Relaxed structures: Fd-3m C(110) on I4/mmm BaO2(110)

4 cells of C(110) on 2 of BaO2(110), with [1-12] along [1-11]; the film is strained by +5.0% and −2.9% in the plane and +0.3% along its normal. The learned potential PET-MAD placed the film on the substrate, for up to three pairs of terminations. DFT then relaxed up to 6 Å on each side of the interface, with the rest of the substrate held and the rest of the film rigid, and the same atoms of each slab alone.

The interface (Ba14C88H8O28), relaxed in r2SCAN+rVV10:
138
Lattice="4.3344 0 0 -2.0397 8.4255 0 0 0 46.08" pbc="T T F"
O 2.243 1.648 6.86
O 1.078 2.562 6.863
Ba -1.019 4.209 6.853
O 1.223 5.861 6.86
O 0.058 6.774 6.863
Ba -2.039 8.422 6.853
O 3.751 0.458 9.47
Ba 1.657 2.102 9.498
O -0.436 3.755 9.464
O 2.731 4.671 9.47
Ba 0.637 6.315 9.498
O -1.456 7.967 9.464
Ba 0 0 12.181
O 2.243 1.646 12.181
O 1.072 2.567 12.181
Ba -1.02 4.213 12.181
O 1.223 5.859 12.181
O 0.052 6.78 12.181
O 3.749 0.461 14.861
Ba 1.657 2.106 14.861
O -0.434 3.752 14.861
O 2.729 4.673 14.861
Ba 0.637 6.319 14.861
O -1.454 7.965 14.861
Ba 0 0 17.541
O 2.243 1.646 17.541
O 1.072 2.567 17.541
Ba -1.02 4.213 17.541
O 1.223 5.859 17.541
O 0.052 6.78 17.541
Ba 1.636 2.09 20.219
O -0.46 3.757 20.227
O 2.711 4.67 20.215
Ba 0.623 6.335 20.215
O 3.733 0.461 20.262
O -1.483 7.972 20.261
O 1.056 2.568 22.815
O 0.005 6.775 22.832
O 2.177 1.673 22.91
Ba 3.271 4.225 22.893
O 1.133 5.882 22.863
Ba 4.28 0.012 23.037
C 1.845 0.794 25.903
C 0.52 1.426 25.866
C 0.25 2.89 25.919
C 3.267 3.537 25.912
C 3.002 5.002 25.901
C 1.684 5.649 25.919
C 1.41 7.114 25.866
C 0.086 7.748 25.902
C 4.073 0.828 26.987
C 2.637 1.393 26.987
C 2.474 2.932 26.994
C 1.046 3.504 26.993
C 0.883 5.044 26.992
C -0.549 5.61 26.994
C -0.708 7.149 26.99
C 2.189 7.711 26.99
C 1.924 0.847 28.282
C 0.447 1.377 28.275
C 0.332 2.954 28.282
C 3.192 3.479 28.281
C 3.073 5.059 28.281
C 1.599 5.591 28.284
C 1.479 7.168 28.277
C 0.003 7.699 28.281
C 4.095 0.848 29.538
C 2.614 1.374 29.538
C 2.501 2.954 29.538
C 1.021 3.48 29.538
C 0.908 5.06 29.538
C -0.573 5.586 29.538
C -0.686 7.167 29.538
C 2.168 7.693 29.538
C 1.928 0.848 30.8
C 0.447 1.374 30.8
C 0.334 2.954 30.8
C 3.188 3.48 30.8
C 3.075 5.06 30.8
C 1.594 5.586 30.8
C 1.482 7.167 30.8
C 0.001 7.693 30.8
C 4.095 0.848 32.062
C 2.614 1.374 32.062
C 2.501 2.954 32.062
C 1.021 3.48 32.062
C 0.908 5.06 32.062
C -0.573 5.586 32.062
C -0.686 7.167 32.062
C 2.168 7.693 32.062
C 1.928 0.848 33.324
C 0.447 1.374 33.324
C 0.334 2.954 33.324
C 3.188 3.48 33.324
C 3.075 5.06 33.324
C 1.594 5.586 33.324
C 1.482 7.167 33.324
C 0.001 7.693 33.324
C 4.095 0.848 34.586
C 2.614 1.374 34.586
C 2.501 2.954 34.586
C 1.021 3.48 34.586
C 0.908 5.06 34.586
C -0.573 5.586 34.586
C -0.686 7.167 34.586
C 2.168 7.693 34.586
C 1.928 0.848 35.843
C 0.446 1.373 35.843
C 0.334 2.954 35.843
C 3.187 3.48 35.843
C 3.075 5.06 35.843
C 1.594 5.586 35.843
C 1.482 7.167 35.843
C 0 7.693 35.843
C 4.094 0.846 37.102
C 2.616 1.375 37.102
C 2.5 2.952 37.102
C 1.022 3.481 37.102
C 0.907 5.059 37.102
C -0.571 5.588 37.102
C -0.687 7.165 37.102
C 2.17 7.694 37.102
C 1.917 0.836 38.341
C 0.46 1.385 38.341
C 0.323 2.943 38.341
C 3.201 3.492 38.341
C 3.064 5.049 38.341
C 1.607 5.598 38.341
C 1.47 7.155 38.341
C 0.013 7.705 38.341
H -0.03 1.018 39.243
H 2.407 1.206 39.24
H 2.711 3.124 39.243
H 0.814 3.312 39.24
H 1.118 5.23 39.243
H -0.78 5.419 39.24
H -0.476 7.337 39.243
H 1.961 7.525 39.24

The strained slab of Fd-3m C(110) alone (C88H8), relaxed in r2SCAN+rVV10:
96
Lattice="4.3344 0 0 -2.0397 8.4255 0 0 0 26.88" pbc="T T F"
C 1.76 0.795 6.785
C 0.445 1.45 6.785
C 0.167 2.902 6.783
C 3.186 3.555 6.783
C 2.91 5.007 6.783
C 1.596 5.663 6.783
C 1.315 7.114 6.784
C 0.001 7.769 6.783
C 3.987 0.837 7.864
C 2.554 1.405 7.864
C 2.393 2.944 7.863
C 0.96 3.512 7.863
C 0.802 5.051 7.861
C -0.631 5.619 7.861
C -0.792 7.157 7.862
C 2.109 7.724 7.863
C 1.843 0.856 9.158
C 0.366 1.387 9.158
C 0.249 2.964 9.158
C 3.106 3.495 9.158
C 2.99 5.072 9.157
C 1.511 5.6 9.157
C 1.396 7.177 9.158
C -0.082 7.705 9.158
C 4.012 0.858 10.415
C 2.531 1.384 10.415
C 2.419 2.964 10.415
C 0.938 3.49 10.415
C 0.825 5.071 10.415
C -0.656 5.597 10.415
C -0.769 7.177 10.415
C 2.085 7.703 10.415
C 1.845 0.858 11.677
C 0.364 1.384 11.677
C 0.251 2.964 11.677
C 3.105 3.49 11.677
C 2.992 5.071 11.677
C 1.511 5.597 11.677
C 1.399 7.177 11.677
C -0.082 7.703 11.677
C 4.012 0.858 12.939
C 2.531 1.384 12.939
C 2.419 2.964 12.939
C 0.938 3.49 12.939
C 0.825 5.071 12.939
C -0.656 5.597 12.939
C -0.769 7.177 12.939
C 2.085 7.703 12.939
C 1.845 0.858 14.201
C 0.364 1.384 14.201
C 0.251 2.964 14.201
C 3.105 3.49 14.201
C 2.992 5.071 14.201
C 1.511 5.597 14.201
C 1.399 7.177 14.201
C -0.082 7.703 14.201
C 4.012 0.858 15.463
C 2.531 1.384 15.463
C 2.419 2.964 15.463
C 0.938 3.49 15.463
C 0.825 5.071 15.463
C -0.656 5.597 15.463
C -0.769 7.177 15.463
C 2.085 7.703 15.463
C 1.845 0.858 16.72
C 0.363 1.384 16.72
C 0.251 2.964 16.72
C 3.104 3.49 16.72
C 2.992 5.071 16.72
C 1.511 5.597 16.72
C 1.399 7.177 16.72
C -0.083 7.703 16.72
C 4.011 0.856 17.979
C 2.533 1.385 17.979
C 2.417 2.963 17.979
C 0.939 3.492 17.979
C 0.824 5.069 17.979
C -0.654 5.598 17.979
C -0.77 7.176 17.979
C 2.087 7.704 17.979
C 1.834 0.847 19.218
C 0.377 1.396 19.218
C 0.24 2.953 19.218
C 3.118 3.502 19.218
C 2.981 5.059 19.218
C 1.524 5.609 19.218
C 1.387 7.166 19.218
C -0.069 7.715 19.218
H -0.113 1.028 20.12
H 2.324 1.216 20.118
H 2.628 3.135 20.12
H 0.731 3.323 20.118
H 1.035 5.241 20.12
H -0.863 5.429 20.118
H -0.559 7.347 20.12
H 1.878 7.536 20.118
